Relaxed structures from a DFT study of atomic H adsorbed on Ir(111), with a quarter layer of O in fcc hollows (2×2)

They can include metastable forms and reference structures, such as a clean host or a free molecule. Learned potentials proposed many of the starting structures, and made any amorphous part.

A slab (HIr64O4), relaxed in rev-vdW-DF2 with the first 32 atoms held:
69
Lattice="10.9141 0 0 -5.4571 9.4519 0 0 0 25.1625" pbc="T T F"
Ir 0 1.575 5.032
Ir 2.729 1.575 5.032
Ir 5.457 1.575 5.032
Ir 8.186 1.575 5.032
Ir -1.364 3.938 5.032
Ir 1.364 3.938 5.032
Ir 4.092 3.938 5.032
Ir 6.821 3.938 5.032
Ir -2.729 6.302 5.032
Ir 0 6.302 5.032
Ir 2.729 6.302 5.032
Ir 5.457 6.302 5.032
Ir -4.092 8.664 5.032
Ir -1.364 8.664 5.032
Ir 1.364 8.664 5.032
Ir 4.092 8.664 5.032
Ir 1.364 0.788 7.26
Ir 4.092 0.788 7.26
Ir 6.821 0.788 7.26
Ir 9.55 0.788 7.26
Ir 0 3.15 7.26
Ir 2.729 3.15 7.26
Ir 5.457 3.15 7.26
Ir 8.186 3.15 7.26
Ir -1.364 5.514 7.26
Ir 1.364 5.514 7.26
Ir 4.092 5.514 7.26
Ir 6.821 5.514 7.26
Ir -2.729 7.877 7.26
Ir 0 7.877 7.26
Ir 2.729 7.877 7.26
Ir 5.457 7.877 7.26
Ir -1.363 2.361 9.447
Ir 4.101 2.361 9.448
Ir -2.72 4.721 9.441
Ir 0.002 4.726 9.447
Ir 2.735 4.726 9.444
Ir 5.458 4.723 9.444
Ir -4.09 7.09 9.444
Ir -5.454 9.446 9.444
Ir -2.722 9.446 9.448
Ir 1.368 2.361 9.463
Ir 6.825 2.357 9.463
Ir -1.358 7.089 9.463
Ir 1.367 7.095 9.456
Ir 4.092 7.09 9.463
Ir 0.01 9.446 9.451
Ir 2.725 9.446 9.456
Ir -1.361 3.936 11.636
Ir 4.096 3.937 11.634
Ir -4.09 8.662 11.634
Ir 0.058 1.606 11.707
Ir 2.672 1.608 11.708
Ir 5.512 1.615 11.706
Ir 8.133 1.615 11.706
Ir 1.367 3.873 11.707
Ir 6.823 3.88 11.704
Ir -2.677 6.329 11.704
Ir -0.061 6.328 11.706
Ir 2.787 6.326 11.704
Ir 5.404 6.332 11.707
Ir -1.371 8.597 11.706
Ir 4.101 8.601 11.704
Ir 1.368 8.662 11.694
O 4.09 0.789 12.92
O 9.555 0.791 12.922
O 1.364 5.508 12.922
O 6.822 5.513 12.928
H 1.352 8.672 13.295

A slab (HIr64O4), relaxed in vdW-DF2 with the first 32 atoms held:
69
Lattice="11.2731 0 0 -5.6365 9.7628 0 0 0 25.99" pbc="T T F"
Ir 0 1.627 5.198
Ir 2.818 1.627 5.198
Ir 5.637 1.627 5.198
Ir 8.455 1.627 5.198
Ir -1.409 4.068 5.198
Ir 1.409 4.068 5.198
Ir 4.227 4.068 5.198
Ir 7.045 4.068 5.198
Ir -2.818 6.509 5.198
Ir 0 6.509 5.198
Ir 2.818 6.509 5.198
Ir 5.637 6.509 5.198
Ir -4.227 8.949 5.198
Ir -1.409 8.949 5.198
Ir 1.409 8.949 5.198
Ir 4.227 8.949 5.198
Ir 1.409 0.814 7.499
Ir 4.227 0.814 7.499
Ir 7.045 0.814 7.499
Ir 9.864 0.814 7.499
Ir 0 3.254 7.499
Ir 2.818 3.254 7.499
Ir 5.637 3.254 7.499
Ir 8.455 3.254 7.499
Ir -1.409 5.695 7.499
Ir 1.409 5.695 7.499
Ir 4.227 5.695 7.499
Ir 7.045 5.695 7.499
Ir -2.818 8.136 7.499
Ir 0 8.136 7.499
Ir 2.818 8.136 7.499
Ir 5.637 8.136 7.499
Ir 4.234 2.438 9.748
Ir 9.862 2.438 9.747
Ir -2.81 4.877 9.739
Ir 0.001 4.884 9.747
Ir 2.824 4.883 9.742
Ir 5.635 4.88 9.744
Ir -4.227 7.324 9.744
Ir -2.813 9.759 9.748
Ir 5.638 9.757 9.742
Ir 1.409 2.441 9.768
Ir 7.045 2.436 9.768
Ir -1.405 7.325 9.767
Ir 1.41 7.33 9.76
Ir 4.221 7.326 9.767
Ir 0.012 9.756 9.753
Ir 2.812 9.758 9.76
Ir -1.406 4.066 12.004
Ir 4.229 4.067 12.003
Ir -4.226 8.948 12.003
Ir 0.098 1.683 12.11
Ir 2.713 1.688 12.111
Ir 5.729 1.694 12.11
Ir 8.354 1.696 12.109
Ir 1.409 3.955 12.11
Ir 7.046 3.971 12.108
Ir -2.734 6.556 12.108
Ir -0.11 6.562 12.108
Ir 2.917 6.558 12.107
Ir 5.542 6.563 12.111
Ir -1.421 8.835 12.11
Ir 4.234 8.839 12.107
Ir 1.411 8.948 12.087
O 4.221 0.818 13.23
O 9.866 0.82 13.232
O 1.404 5.691 13.232
O 7.042 5.697 13.257
H 1.393 8.959 13.698

A slab (HIr64O4), relaxed in RPBE with the first 32 atoms held:
69
Lattice="10.9911 0 0 -5.4956 9.5186 0 0 0 25.34" pbc="T T F"
Ir 0 1.586 5.068
Ir 2.748 1.586 5.068
Ir 5.496 1.586 5.068
Ir 8.244 1.586 5.068
Ir -1.373 3.966 5.068
Ir 1.373 3.966 5.068
Ir 4.121 3.966 5.068
Ir 6.869 3.966 5.068
Ir -2.748 6.346 5.068
Ir 0 6.346 5.068
Ir 2.748 6.346 5.068
Ir 5.496 6.346 5.068
Ir -4.121 8.725 5.068
Ir -1.373 8.725 5.068
Ir 1.373 8.725 5.068
Ir 4.121 8.725 5.068
Ir 1.373 0.794 7.311
Ir 4.121 0.794 7.311
Ir 6.869 0.794 7.311
Ir 9.617 0.794 7.311
Ir 0 3.173 7.311
Ir 2.748 3.173 7.311
Ir 5.496 3.173 7.311
Ir 8.244 3.173 7.311
Ir -1.373 5.553 7.311
Ir 1.373 5.553 7.311
Ir 4.121 5.553 7.311
Ir 6.869 5.553 7.311
Ir -2.748 7.932 7.311
Ir 0 7.932 7.311
Ir 2.748 7.932 7.311
Ir 5.496 7.932 7.311
Ir -1.373 2.379 9.51
Ir 1.378 2.377 9.527
Ir 4.13 2.378 9.511
Ir 6.873 2.374 9.529
Ir -2.739 4.755 9.503
Ir 0.001 4.759 9.509
Ir 2.754 4.76 9.506
Ir 5.495 4.756 9.507
Ir -4.119 7.141 9.507
Ir -1.367 7.139 9.529
Ir 1.377 7.146 9.519
Ir 4.12 7.14 9.528
Ir -5.493 9.513 9.506
Ir -2.742 9.512 9.51
Ir 0.01 9.513 9.514
Ir 2.744 9.513 9.519
Ir -1.372 3.965 11.712
Ir 4.124 3.966 11.711
Ir -4.12 8.724 11.711
Ir 0.059 1.619 11.79
Ir 2.686 1.622 11.791
Ir 5.551 1.627 11.789
Ir 8.188 1.627 11.788
Ir 1.376 3.898 11.79
Ir 6.871 3.907 11.786
Ir -2.696 6.375 11.786
Ir -0.063 6.374 11.788
Ir 2.807 6.372 11.787
Ir 5.44 6.378 11.789
Ir -1.381 8.657 11.789
Ir 1.376 8.724 11.778
Ir 4.129 8.661 11.787
O 4.115 0.797 13.011
O 9.623 0.798 13.014
O 1.372 5.545 13.014
O 6.869 5.553 13.021
H 1.361 8.733 13.374
